Relaxed surfaces of NaSbSe2 (C2/c)

Miller indices refer to the conventional cell with roughly a = 8.6 Å, b = 8.6 Å, c = 7.2 Å, beta = 124.7°. A slab's termination, or an adsorbate's site, needn't be the most stable one. Unless it was free, the lattice is the bulk crystal's, which may come from another functional.

A (110) slab (6 Na, 6 Sb and 12 Se atoms), relaxed in r2SCAN:
24
Lattice="6.0529 0 0 -2.7856 6.6236 0 0 0 29.7157" pbc="T T F"
Se 1.624 2.727 7.605
Na 4.64 2.632 7.696
Se 1.412 6.511 8.587
Sb 1.645 0.174 8.809
Sb 1.451 3.949 9.905
Se -1.105 4.083 10.167
Se 1.469 1.279 11.132
Na 4.514 1.281 11.364
Na -1.237 5.335 12.877
Se 1.81 5.345 13.093
Se 4.378 2.522 14.131
Sb 1.804 2.702 14.327
Sb 1.612 6.53 15.389
Se 1.823 0.086 15.585
Se 1.606 3.887 16.622
Na -1.4 3.897 16.839
Na 1.688 1.327 18.352
Se 4.733 1.329 18.584
Se -1.532 5.149 19.549
Sb 1.965 5.283 19.811
Sb 4.557 2.435 20.906
Se 2.004 2.721 21.128
Na -1.224 6.6 22.019
Se 1.792 6.505 22.111

A (001) slab (6 Na, 6 Sb and 12 Se atoms), relaxed in r2SCAN:
24
Lattice="6.0529 0 0 0.1486 6.0511 0 0 0 29.9173" pbc="T T F"
Se 3.211 4.399 7.372
Na 0.183 4.567 7.49
Se 5.945 1.533 7.619
Sb 3.345 1.918 7.64
Se 3.271 1.707 10.344
Sb 5.909 1.442 10.407
Na 3.16 4.727 10.353
Se 0.152 4.929 10.548
Se 5.773 1.459 13.388
Na 2.771 1.666 13.529
Se 2.651 4.682 13.536
Sb 6.126 4.94 13.478
Na 5.883 1.871 16.388
Sb 2.677 4.649 16.439
Se 6.152 4.907 16.381
Se 2.882 2.079 16.529
Se 2.598 4.659 19.37
Sb 2.745 2.096 19.511
Se 5.383 1.831 19.573
Na 5.642 4.862 19.565
Sb 5.309 1.62 22.277
Se 2.709 2.005 22.299
Na 2.567 5.022 22.428
Se 5.591 5.19 22.545

A (010) slab (6 Na, 6 Sb and 12 Se atoms), relaxed in r2SCAN:
24
Lattice="7.1855 0 0 -2.4924 7.0322 0 0 0 25.8409" pbc="T T F"
Na 1.796 0 7.645
Se -0.608 1.895 7.72
Sb 4.143 3.516 7.683
Se 1.708 5.137 7.72
Sb 0.55 3.516 9.346
Se 3.011 1.94 9.37
Se 5.275 5.092 9.37
Na 5.389 0 9.729
Na 4.143 3.516 11.745
Sb 1.796 0 12.075
Se 6.547 1.601 12.103
Se 1.739 5.432 12.103
Se 2.954 1.601 13.738
Se -1.854 5.432 13.738
Sb 5.389 0 13.766
Na 0.55 3.516 14.096
Na 1.796 0 16.112
Se -0.582 1.94 16.471
Sb 4.143 3.516 16.495
Se 1.682 5.092 16.471
Se 2.985 1.895 18.121
Se 5.301 5.137 18.121
Na 5.389 0 18.196
Sb 0.55 3.516 18.158

A (221) slab (10 Na, 10 Sb and 20 Se atoms), relaxed in r2SCAN:
40
Lattice="6.0529 0 0 0.6303 16.7691 0 0 0 25.6106" pbc="T T F"
Se 4.873 15.562 7.454
Se 5.008 11.621 7.609
Na 1.977 11.501 7.675
Sb 2.308 15.823 7.764
Se 1.477 0.991 9.339
Sb 4.895 13.547 9.333
Se 1.529 9.304 9.501
Se 2.253 13.769 9.53
Na 4.517 0.883 9.607
Sb 5.031 9.587 9.639
Se 1.776 5.381 9.796
Na 4.798 5.335 9.919
Se 4.79 11.408 11.441
Se 4.409 3.041 11.648
Sb 1.627 7.257 11.604
Sb 1.855 3.358 11.729
Na 1.802 11.378 11.717
Se 5.12 7.501 11.81
Na 2.107 15.912 11.757
Se 5.145 15.819 12.024
Se 1.687 5.194 13.587
Se 1.712 13.512 13.801
Sb 4.347 0.886 13.881
Na 4.725 5.101 13.854
Na 5.03 9.635 13.893
Se 1.793 1.203 13.962
Sb 5.205 13.756 14.006
Se 2.042 9.605 14.17
Na 2.034 15.678 15.692
Se 5.056 15.632 15.814
Na 1.685 3.361 16.004
Sb 1.801 11.426 15.971
Se 4.579 7.244 16.081
Se 5.303 11.709 16.11
Se 4.724 3.253 16.272
Sb 1.937 7.467 16.277
Sb 4.524 5.19 17.847
Na 4.855 9.512 17.936
Se 1.824 9.392 18.002
Se 1.959 5.451 18.157
